Relaxed structures: Fm-3m CaO(100) on P2/c ScNbO4(11-1)

4 cells of CaO(100) on 1 of ScNbO4(11-1), with [01-1] along [101]; the film is strained by +2.8% and −1.9% in the plane and +0.0% along its normal. The learned potential PET-MAD placed the film on the substrate, for up to three pairs of terminations. DFT then relaxed up to 6 Å on each side of the interface, with the rest of the substrate held and the rest of the film rigid, and the same atoms of each slab alone.

The interface (32 Ca, 14 Nb, 88 O and 14 Sc atoms), relaxed in r2SCAN+rVV10:
148
Lattice="6.9374 0 0 3.275 6.683 0 0 0 51.84" pbc="T T F"
O 3.676 4.515 6.55
O 6.362 4.607 6.657
O 8.738 6.64 6.778
O 1.509 0.432 7.319
O 3.751 2.01 7.428
Sc 6.82 6.512 7.411
Nb 5.195 3.457 7.528
Nb 3.242 5.956 7.632
Sc 1.8 2.49 7.891
O 6.637 2.402 8.273
O 8.824 4.45 8.554
O 4.72 4.608 8.889
O 7.008 6.408 9.426
O 9.801 6.533 9.579
O 1.929 1.854 9.822
Sc 6.802 1.718 10.334
Nb 8.487 5.074 10.362
O 4.78 2.274 10.484
O 7.029 3.9 10.675
Nb 3.378 1.084 10.81
Sc 5.022 4.442 10.881
O 2.957 4.296 11.334
O 5.191 6.354 11.566
O 8.01 6.451 11.744
O 7.026 1.6 12.431
O 2.904 1.714 12.614
O 5.165 3.748 12.858
Nb 1.497 0.266 13.389
Sc 3.134 3.612 13.386
O 8.041 4.146 13.497
O 3.334 5.773 13.678
Nb 6.603 2.97 13.786
Sc 8.24 6.307 13.789
O 6.209 6.171 14.317
O 5.195 1.523 14.561
O 1.073 1.636 14.743
O 3.364 3.468 15.431
O 6.179 3.582 15.613
O 8.44 5.616 15.857
Nb 4.772 2.134 16.388
Sc 6.409 5.48 16.385
O 4.378 6.014 16.496
O 3.334 0.958 16.677
Sc 1.303 1.492 16.788
Nb 2.94 4.838 16.785
O 6.209 1.356 17.316
O 8.47 3.391 17.56
O 4.348 3.504 17.742
O 6.639 5.336 18.43
O 9.454 5.45 18.612
O 1.502 0.801 18.856
Sc 6.409 0.665 19.384
Nb 8.047 4.002 19.387
O 4.378 1.199 19.495
O 6.609 2.826 19.676
Nb 2.94 0.024 19.784
Sc 4.578 3.36 19.787
O 2.547 3.224 20.315
O 4.808 5.259 20.559
O 7.623 5.372 20.741
O 6.636 0.525 21.399
O 2.527 0.614 21.612
O 4.754 2.721 21.849
Sc 2.724 2.541 22.374
O 7.648 3.118 22.428
Nb 4.361 5.846 22.355
Nb 6.225 1.931 22.716
O 2.888 4.752 22.692
Sc 7.799 5.213 22.856
O 5.744 5.034 23.397
O 4.743 0.473 23.515
O 0.746 0.612 23.619
O 3.009 2.557 24.36
O 6.042 2.411 24.577
O 7.968 4.603 25.039
Nb 4.198 1.113 25.278
Sc 5.781 4.371 25.396
Sc 0.566 0.665 25.586
O 3.93 5.237 25.724
O 6.092 6.636 25.802
Nb 2.495 3.793 25.989
O 5.575 0.377 26.299
O 4.316 2.783 26.393
O 1.361 2.295 26.455
O 2.552 4.249 27.901
Ca 7.95 5.985 28.356
Ca 4.816 2.391 28.541
O 6.27 4.249 28.521
Ca 4.621 5.916 28.521
Ca 8.107 2.466 28.656
O 6.544 0.81 28.789
O 2.995 0.868 28.762
Ca 6.35 4.213 30.929
O 4.553 5.818 30.944
Ca 3.004 0.843 30.985
Ca 6.455 0.819 31.004
O 4.647 2.562 30.958
O 8.155 2.561 31.006
Ca 2.874 4.198 31.048
O 8.066 5.826 30.961
O 2.983 0.85 33.363
O 6.452 0.85 33.363
Ca 4.669 2.521 33.363
Ca 8.137 2.521 33.363
O 2.886 4.192 33.363
O 6.355 4.192 33.363
Ca 4.572 5.862 33.363
Ca 8.041 5.862 33.363
Ca 2.983 0.85 35.76
Ca 6.452 0.85 35.76
O 4.669 2.521 35.76
O 8.137 2.521 35.76
Ca 2.886 4.192 35.76
Ca 6.355 4.192 35.76
O 4.572 5.862 35.76
O 8.041 5.862 35.76
O 2.983 0.85 38.156
O 6.452 0.85 38.156
Ca 4.669 2.521 38.156
Ca 8.137 2.521 38.156
O 2.886 4.192 38.156
O 6.355 4.192 38.156
Ca 4.572 5.862 38.156
Ca 8.041 5.862 38.156
Ca 2.983 0.85 40.553
Ca 6.452 0.85 40.553
O 4.669 2.521 40.553
O 8.137 2.521 40.553
Ca 2.886 4.192 40.553
Ca 6.355 4.192 40.553
O 4.572 5.862 40.553
O 8.041 5.862 40.553
O 2.981 0.851 42.929
O 6.45 0.851 42.929
Ca 4.669 2.52 42.939
Ca 8.138 2.52 42.939
O 2.885 4.192 42.929
O 6.353 4.192 42.929
Ca 4.572 5.861 42.939
Ca 8.041 5.861 42.939
Ca 2.983 0.848 45.297
Ca 6.452 0.848 45.297
O 4.668 2.519 45.267
O 8.137 2.519 45.267
Ca 2.886 4.189 45.297
Ca 6.355 4.189 45.297
O 4.572 5.86 45.267
O 8.04 5.86 45.267

The strained slab of Fm-3m CaO(100) alone (32 Ca and 32 O atoms), relaxed in r2SCAN+rVV10:
64
Lattice="6.9374 0 0 3.275 6.683 0 0 0 30.24" pbc="T T F"
O 2.973 0.851 6.811
O 6.442 0.851 6.811
Ca 4.659 2.521 6.791
Ca 8.128 2.521 6.791
O 2.876 4.192 6.811
O 6.345 4.192 6.811
Ca 4.562 5.863 6.791
Ca 8.031 5.863 6.791
Ca 2.973 0.851 9.144
Ca 6.442 0.851 9.144
O 4.659 2.522 9.134
O 8.128 2.522 9.134
Ca 2.876 4.192 9.144
Ca 6.345 4.192 9.144
O 4.562 5.863 9.134
O 8.031 5.863 9.134
O 2.973 0.851 11.525
O 6.442 0.851 11.525
Ca 4.659 2.522 11.525
Ca 8.128 2.522 11.525
O 2.876 4.193 11.525
O 6.345 4.193 11.525
Ca 4.562 5.864 11.525
Ca 8.031 5.864 11.525
Ca 2.973 0.851 13.922
Ca 6.442 0.851 13.922
O 4.659 2.522 13.922
O 8.128 2.522 13.922
Ca 2.876 4.193 13.922
Ca 6.345 4.193 13.922
O 4.562 5.864 13.922
O 8.031 5.864 13.922
O 2.973 0.851 16.319
O 6.442 0.851 16.319
Ca 4.659 2.522 16.319
Ca 8.128 2.522 16.319
O 2.876 4.193 16.319
O 6.345 4.193 16.319
Ca 4.562 5.864 16.319
Ca 8.031 5.864 16.319
Ca 2.973 0.851 18.715
Ca 6.442 0.851 18.715
O 4.659 2.522 18.715
O 8.128 2.522 18.715
Ca 2.876 4.193 18.715
Ca 6.345 4.193 18.715
O 4.562 5.864 18.715
O 8.031 5.864 18.715
O 2.972 0.852 21.092
O 6.44 0.852 21.092
Ca 4.66 2.521 21.101
Ca 8.128 2.521 21.101
O 2.875 4.194 21.092
O 6.344 4.194 21.092
Ca 4.563 5.862 21.101
Ca 8.031 5.862 21.101
O 4.659 2.52 23.429
O 8.127 2.52 23.429
O 4.562 5.861 23.429
O 8.03 5.861 23.429
Ca 2.974 0.849 23.46
Ca 6.442 0.849 23.46
Ca 2.877 4.191 23.46
Ca 6.345 4.191 23.46
